Crystal record: CsRb2AsO4 (I-42m)

This crystal was built from CsK2AsO4 (I-42m; itself a constructed crystal) by replacing K by Rb.

HSE06: hybrid DFT (VASP), gave the structure
r2SCAN: meta-GGA DFT (VASP), relaxed for itself
MACE-MPA-0+D3(BJ): machine-learned potential, relaxed for itself
revTPSS: meta-GGA DFT (VASP), at the HSE06 geometry

Computing times, on virtual CPUs of a shared Intel Xeon server
Method | k-points | One run
HSE06 (VASP) | 3×3×3 | 9.7 min on 2 CPUs
r2SCAN (VASP) | 5×5×5 | 4.1 min on 1 CPU
revTPSS (VASP) | 5×5×5 | 3.7 min on 1 CPU
r2SCANh (VASP) | 3×3×3 | 2.3 min on 6 CPUs
HSE06+BSE (VASP) | 5×5×5 | 25 min on 16 CPUs
MACE-MPA-0+D3(BJ) | n/a | under 1 s on 1 CPU
One run is the wall time to compute the 8-atom cell from scratch, at fixed geometry with those k-points, plus any analysis of its bands, orbitals and charges, which differs between methods. Semilocal runs correct the energies, forces and stresses of HSE06 (VASP) for a coarse k-mesh, and a single run's time leaves them out. The time of a method with +BSE in its name includes its semilocal bands and screening, but not the run whose gap it borrows.

A machine-learned potential finds that this structure, once disturbed, distorts and gains at least 17 meV per atom. The HSE06 k-mesh is coarse, which can put its gap about 0.05 eV off.

data_CsRb2AsO4
_symmetry_space_group_name_H-M 'I-42m'
_symmetry_Int_Tables_number 121
_cell_length_a 6.733
_cell_length_b 6.733
_cell_length_c 7.918
_cell_angle_alpha 90
_cell_angle_beta 90
_cell_angle_gamma 90
loop_
_atom_site_label
_atom_site_fract_x
_atom_site_fract_y
_atom_site_fract_z
O1 0.1473 0.1473 0.3775
Rb1 0 0.5 0.25
As1 0 0 0.5
Cs1 0 0 0

Band gap (eV): HSE06 gives 4.91, r2SCAN gives 3.93, revTPSS gives 3.60
Formation energy (eV/atom): HSE06 gives −1.707, r2SCAN gives −1.839, MACE-MPA-0+D3(BJ) gives −1.847
Volume per atom (Å³): HSE06 gives 22.44, r2SCAN gives 22.06, MACE-MPA-0+D3(BJ) gives 22.31
Harmonic-mean electron mass (m_e): r2SCAN gives 0.420, revTPSS gives 0.418

TASK in the program GPAW has no result, as it didn't converge within the allowed steps. Excitons were added by the Bethe-Salpeter equation (HSE06+BSE, in VASP), on PBEsol bands moved rigidly to the gap of HSE06. In tests, such excitons' binding energies lay up to 35% above those of published calculations. The ions are held still. In a polar crystal their screening weakens the real binding, at times severalfold if it is well under 1 eV. The equation's k-mesh and limited bands can put its refractive index 5% off, or 10% near the absorption edge. HSE06's gap is often 1 to 3 eV too narrow in a wide-gap crystal, and about 1 eV in a thin film, which puts the excitons too low by as much, and an index up to 15% too high. In HSE06+BSE, the lowest direct exciton's binding energy is 1.00 eV and the mean refractive index at 589 nm is 1.73. The binding energy counts from the smallest direct gap, and that exciton is dark or weak.

At 0 K, MACE-MPA-0+D3(BJ) finds a vibration that is very soft or unstable.